Relaxed structures from a DFT study of H2O2 adsorbed on Si(100)-(2×1), with one Cl on each dimer atom

They can include metastable forms and reference structures, such as a clean host or a free molecule. Learned potentials proposed many of the starting structures, and made any amorphous part.

A slab (Cl8H18O2Si56), relaxed in r2SCAN+rVV10 with the first 32 atoms held:
84
Lattice="10.8715 0 0 0 10.8715 0 0 0 28" pbc="T T F"
H 0.805 0.805 5.004
H 6.24 0.804 5
H 1.913 1.913 5.004
H 7.35 1.914 5
H 3.523 3.523 5.004
H 8.958 3.522 5
H 4.63 4.63 5.004
H 10.068 4.632 5
H 0.804 6.24 5
H 6.241 6.241 5.004
H 7.348 7.348 5.004
H 1.914 7.35 5
H 3.522 8.958 5
H 8.959 8.959 5.004
H 4.632 10.068 5
H 10.066 10.066 5.004
Si 0 0 5.927
Si 5.436 0 5.927
Si 2.718 2.718 5.927
Si 8.154 2.718 5.927
Si 0 5.436 5.927
Si 5.436 5.436 5.927
Si 2.718 8.154 5.927
Si 8.154 8.154 5.927
Si 4.077 1.359 7.286
Si 9.513 1.359 7.286
Si 1.359 4.077 7.286
Si 6.795 4.077 7.286
Si 4.077 6.795 7.286
Si 9.513 6.795 7.286
Si 1.359 9.513 7.286
Si 6.795 9.513 7.286
Si 8.132 0.022 8.643
Si 5.457 2.697 8.643
Si 10.85 2.74 8.643
Si 8.175 5.414 8.643
Si 2.696 5.458 8.643
Si 0.023 8.132 8.642
Si 5.414 8.175 8.643
Si 2.74 10.85 8.643
Si 1.359 1.358 9.922
Si 4.077 4.077 9.923
Si 6.794 6.795 9.922
Si 9.514 9.513 9.921
Si 6.794 1.36 10.076
Si 9.513 4.077 10.077
Si 1.359 6.795 10.078
Si 4.077 9.512 10.077
Si 0 0 11.245
Si 2.717 2.718 11.243
Si 5.434 5.438 11.246
Si 8.155 8.154 11.241
Si 5.436 0.001 11.472
Si 8.154 2.718 11.474
Si 0 5.435 11.474
Si 2.718 8.154 11.476
Si 9.579 1.294 12.725
Si 4.009 1.423 12.723
Si 1.425 4.01 12.724
Si 6.729 4.143 12.724
Si 4.14 6.728 12.73
Si 9.448 6.862 12.723
Si 6.863 9.449 12.72
Si 1.293 9.579 12.726
Si 2.213 0.504 13.941
Si 0.502 2.216 13.939
Si 4.928 3.223 13.93
Si 3.215 4.934 13.946
Si 7.649 5.942 13.934
Si 5.94 7.655 13.934
Si 10.368 8.657 13.94
Si 8.658 10.368 13.937
Cl 2.707 0.009 15.875
Cl 0.002 2.714 15.871
Cl 5.433 2.688 15.864
Cl 2.718 5.42 15.875
Cl 8.148 5.445 15.872
Cl 5.44 8.188 15.863
Cl 10.861 8.158 15.873
Cl 8.163 10.862 15.873
H 5.74 4.731 17.468
O 5.281 5.479 17.876
H 6.542 6.872 17.986
O 6.372 6.125 18.578

A slab (Cl8H18O2Si56), relaxed in r2SCAN+rVV10 with the first 32 atoms held:
84
Lattice="10.8715 0 0 0 10.8715 0 0 0 28" pbc="T T F"
H 0.805 0.805 5.004
H 6.24 0.804 5
H 1.913 1.913 5.004
H 7.35 1.914 5
H 3.523 3.523 5.004
H 8.958 3.522 5
H 4.63 4.63 5.004
H 10.068 4.632 5
H 0.804 6.24 5
H 6.241 6.241 5.004
H 7.348 7.348 5.004
H 1.914 7.35 5
H 3.522 8.958 5
H 8.959 8.959 5.004
H 4.632 10.068 5
H 10.066 10.066 5.004
Si 0 0 5.927
Si 5.436 0 5.927
Si 2.718 2.718 5.927
Si 8.154 2.718 5.927
Si 0 5.436 5.927
Si 5.436 5.436 5.927
Si 2.718 8.154 5.927
Si 8.154 8.154 5.927
Si 4.077 1.359 7.286
Si 9.513 1.359 7.286
Si 1.359 4.077 7.286
Si 6.795 4.077 7.286
Si 4.077 6.795 7.286
Si 9.513 6.795 7.286
Si 1.359 9.513 7.286
Si 6.795 9.513 7.286
Si 8.132 0.022 8.643
Si 5.458 2.696 8.643
Si 10.851 2.74 8.643
Si 8.176 5.414 8.642
Si 2.696 5.457 8.643
Si 0.022 8.132 8.643
Si 5.414 8.176 8.642
Si 2.74 10.85 8.643
Si 1.36 1.359 9.923
Si 4.077 4.077 9.923
Si 6.796 6.796 9.921
Si 9.512 9.512 9.921
Si 6.794 1.359 10.078
Si 9.514 4.077 10.077
Si 1.359 6.795 10.077
Si 4.077 9.513 10.078
Si 2.72 2.716 11.247
Si 5.436 5.438 11.241
Si 8.153 8.154 11.244
Si 0 10.87 11.242
Si 5.436 0 11.476
Si 8.155 2.718 11.473
Si 0 5.436 11.474
Si 2.717 8.155 11.474
Si 9.578 1.291 12.723
Si 4.011 1.422 12.731
Si 1.425 4.011 12.725
Si 6.731 4.145 12.721
Si 4.144 6.731 12.723
Si 9.447 6.861 12.725
Si 6.861 9.447 12.726
Si 1.292 9.579 12.724
Si 2.217 0.496 13.948
Si 0.506 2.21 13.932
Si 4.937 3.223 13.935
Si 3.224 4.933 13.934
Si 7.65 5.941 13.938
Si 5.939 7.651 13.939
Si 10.37 8.656 13.939
Si 8.658 10.367 13.94
Cl 5.469 2.725 15.865
Cl 10.836 2.718 15.863
Cl 2.725 5.438 15.87
Cl 8.144 5.447 15.874
Cl 5.441 8.143 15.873
Cl 10.866 8.157 15.872
Cl 2.706 10.863 15.873
Cl 8.162 10.861 15.874
H 1.991 3.036 17.508
O 2.759 2.566 17.863
H 4.149 3.83 17.939
O 3.437 3.635 18.566

A slab (Cl8H18O2Si56), relaxed in r2SCAN+rVV10 with the first 32 atoms held:
84
Lattice="10.8715 0 0 0 10.8715 0 0 0 28" pbc="T T F"
H 0.805 0.805 5.004
H 6.24 0.804 5
H 1.913 1.913 5.004
H 7.35 1.914 5
H 3.523 3.523 5.004
H 8.958 3.522 5
H 4.63 4.63 5.004
H 10.068 4.632 5
H 0.804 6.24 5
H 6.241 6.241 5.004
H 7.348 7.348 5.004
H 1.914 7.35 5
H 3.522 8.958 5
H 8.959 8.959 5.004
H 4.632 10.068 5
H 10.066 10.066 5.004
Si 0 0 5.927
Si 5.436 0 5.927
Si 2.718 2.718 5.927
Si 8.154 2.718 5.927
Si 0 5.436 5.927
Si 5.436 5.436 5.927
Si 2.718 8.154 5.927
Si 8.154 8.154 5.927
Si 4.077 1.359 7.286
Si 9.513 1.359 7.286
Si 1.359 4.077 7.286
Si 6.795 4.077 7.286
Si 4.077 6.795 7.286
Si 9.513 6.795 7.286
Si 1.359 9.513 7.286
Si 6.795 9.513 7.286
Si 8.132 0.022 8.643
Si 5.457 2.696 8.643
Si 10.85 2.74 8.643
Si 8.176 5.414 8.642
Si 2.696 5.457 8.643
Si 0.022 8.132 8.642
Si 5.414 8.176 8.643
Si 2.74 10.851 8.643
Si 1.36 1.36 9.924
Si 4.077 4.077 9.923
Si 6.796 6.795 9.921
Si 9.512 9.512 9.921
Si 6.794 1.359 10.077
Si 9.512 4.077 10.078
Si 1.359 6.794 10.077
Si 4.077 9.514 10.077
Si 10.87 -0.001 11.241
Si 2.719 2.719 11.248
Si 5.439 5.435 11.242
Si 8.154 8.154 11.244
Si 5.435 0.001 11.475
Si 8.152 2.719 11.474
Si -0.001 5.436 11.475
Si 2.718 8.153 11.472
Si 9.575 1.291 12.721
Si 4.014 1.428 12.73
Si 1.423 4.012 12.729
Si 6.727 4.143 12.727
Si 4.146 6.729 12.719
Si 9.446 6.861 12.725
Si 6.859 9.446 12.724
Si 1.29 9.575 12.721
Si 2.213 0.499 13.93
Si 0.501 2.209 13.933
Si 3.225 4.934 13.934
Si 7.651 5.938 13.94
Si 5.94 7.65 13.939
Si 10.365 8.658 13.939
Si 8.654 10.368 13.939
Si 4.937 3.22 13.953
Cl 5.444 2.721 15.875
Cl 10.869 2.702 15.873
Cl 8.15 5.442 15.872
Cl 2.724 5.517 15.853
Cl 5.447 8.152 15.872
Cl 10.855 8.169 15.877
Cl 2.706 10.847 15.865
Cl 8.161 10.867 15.872
H 2.104 2.022 17.392
O 2.728 2.603 17.851
H 1.897 4.282 17.963
O 1.815 3.501 18.527

A slab (Cl8H18O2Si56), relaxed in r2SCAN+rVV10 with the first 32 atoms held:
84
Lattice="10.8715 0 0 0 10.8715 0 0 0 28" pbc="T T F"
H 0.805 0.805 5.004
H 6.24 0.804 5
H 1.913 1.913 5.004
H 7.35 1.914 5
H 3.523 3.523 5.004
H 8.958 3.522 5
H 4.63 4.63 5.004
H 10.068 4.632 5
H 0.804 6.24 5
H 6.241 6.241 5.004
H 7.348 7.348 5.004
H 1.914 7.35 5
H 3.522 8.958 5
H 8.959 8.959 5.004
H 4.632 10.068 5
H 10.066 10.066 5.004
Si 0 0 5.927
Si 5.436 0 5.927
Si 2.718 2.718 5.927
Si 8.154 2.718 5.927
Si 0 5.436 5.927
Si 5.436 5.436 5.927
Si 2.718 8.154 5.927
Si 8.154 8.154 5.927
Si 4.077 1.359 7.286
Si 9.513 1.359 7.286
Si 1.359 4.077 7.286
Si 6.795 4.077 7.286
Si 4.077 6.795 7.286
Si 9.513 6.795 7.286
Si 1.359 9.513 7.286
Si 6.795 9.513 7.286
Si 8.129 0.02 8.642
Si 5.453 2.698 8.647
Si 10.864 2.735 8.64
Si 8.172 5.417 8.641
Si 2.697 5.455 8.648
Si 0.021 8.128 8.642
Si 5.417 8.171 8.643
Si 2.734 10.865 8.639
Si 1.367 1.368 9.946
Si 4.068 4.069 9.938
Si 6.785 6.782 9.935
Si 9.506 9.504 9.918
Si 4.077 9.528 10.05
Si 6.793 1.36 10.076
Si 9.529 4.082 10.05
Si 1.359 6.794 10.08
Si 8.148 8.147 11.247
Si 10.866 10.861 11.236
Si 2.719 2.728 11.298
Si 5.423 5.42 11.266
Si 8.19 2.716 11.435
Si 2.716 8.189 11.44
Si 10.869 5.427 11.474
Si 5.423 10.87 11.468
Si 9.587 1.292 12.71
Si 6.798 4.134 12.691
Si 4.131 6.785 12.688
Si 9.452 6.858 12.727
Si 6.851 9.451 12.719
Si 1.293 9.586 12.722
Si 4.007 1.4 12.759
Si 1.396 4.014 12.771
Si 7.652 5.946 13.931
Si 5.937 7.653 13.927
Si 10.356 8.668 13.924
Si 8.656 10.366 13.911
Si 2.2 0.486 13.98
Si 0.475 2.204 13.978
Si 5.199 3.02 13.983
Si 3.003 5.214 14.004
O 4.201 4.21 14.484
Cl 2.191 6.107 15.642
Cl 5.977 2.202 15.7
Cl 10.571 2.685 15.831
Cl 2.703 10.608 15.84
Cl 8.098 5.452 15.881
Cl 5.454 8.109 15.876
Cl 10.665 8.297 15.924
Cl 8.251 10.71 15.899
O 2.682 2.887 16.316
H 3.597 2.712 16.565
H 2.152 2.347 16.91

A slab (Cl8H18O2Si56), relaxed in r2SCAN+rVV10 with the first 32 atoms held:
84
Lattice="10.8715 0 0 0 10.8715 0 0 0 28" pbc="T T F"
H 0.805 0.805 5.004
H 6.24 0.804 5
H 1.913 1.913 5.004
H 7.35 1.914 5
H 3.523 3.523 5.004
H 8.958 3.522 5
H 4.63 4.63 5.004
H 10.068 4.632 5
H 0.804 6.24 5
H 6.241 6.241 5.004
H 7.348 7.348 5.004
H 1.914 7.35 5
H 3.522 8.958 5
H 8.959 8.959 5.004
H 4.632 10.068 5
H 10.066 10.066 5.004
Si 0 0 5.927
Si 5.436 0 5.927
Si 2.718 2.718 5.927
Si 8.154 2.718 5.927
Si 0 5.436 5.927
Si 5.436 5.436 5.927
Si 2.718 8.154 5.927
Si 8.154 8.154 5.927
Si 4.077 1.359 7.286
Si 9.513 1.359 7.286
Si 1.359 4.077 7.286
Si 6.795 4.077 7.286
Si 4.077 6.795 7.286
Si 9.513 6.795 7.286
Si 1.359 9.513 7.286
Si 6.795 9.513 7.286
Si 8.134 0.025 8.642
Si 5.457 2.701 8.647
Si 10.855 2.737 8.643
Si 8.161 5.42 8.639
Si 2.699 5.457 8.648
Si 0.026 8.133 8.642
Si 5.42 8.162 8.64
Si 2.737 10.854 8.641
Si 1.372 1.369 9.935
Si 4.085 4.086 9.938
Si 6.786 6.787 9.946
Si 9.521 9.519 9.918
Si 6.795 1.361 10.076
Si 9.498 4.077 10.05
Si 1.36 6.795 10.08
Si 4.073 9.496 10.051
Si 0.007 0.005 11.247
Si 8.165 8.159 11.237
Si 2.734 2.731 11.266
Si 5.426 5.435 11.299
Si 10.837 5.438 11.441
Si 5.439 10.835 11.435
Si 8.156 2.73 11.468
Si 2.728 8.157 11.474
Si 9.575 1.302 12.719
Si 4.02 1.356 12.691
Si 1.37 4.023 12.688
Si 9.441 6.861 12.722
Si 6.863 9.439 12.71
Si 1.296 9.573 12.727
Si 6.755 4.147 12.759
Si 4.14 6.758 12.771
Si 2.209 0.502 13.931
Si 0.502 2.216 13.927
Si 10.358 8.669 13.924
Si 8.661 10.369 13.911
Si 5.135 2.955 13.982
Si 2.941 5.15 14.006
Si 7.669 5.954 13.98
Si 5.951 7.678 13.978
O 3.947 3.954 14.485
Cl 2.049 5.96 15.644
Cl 5.953 2.172 15.697
Cl 8.416 5.451 15.842
Cl 5.473 8.451 15.833
Cl 2.703 0.054 15.88
Cl 0.045 2.699 15.876
Cl 10.73 8.359 15.924
Cl 8.317 10.773 15.9
O 5.265 5.466 16.324
H 5.445 4.553 16.572
H 5.813 5.996 16.911
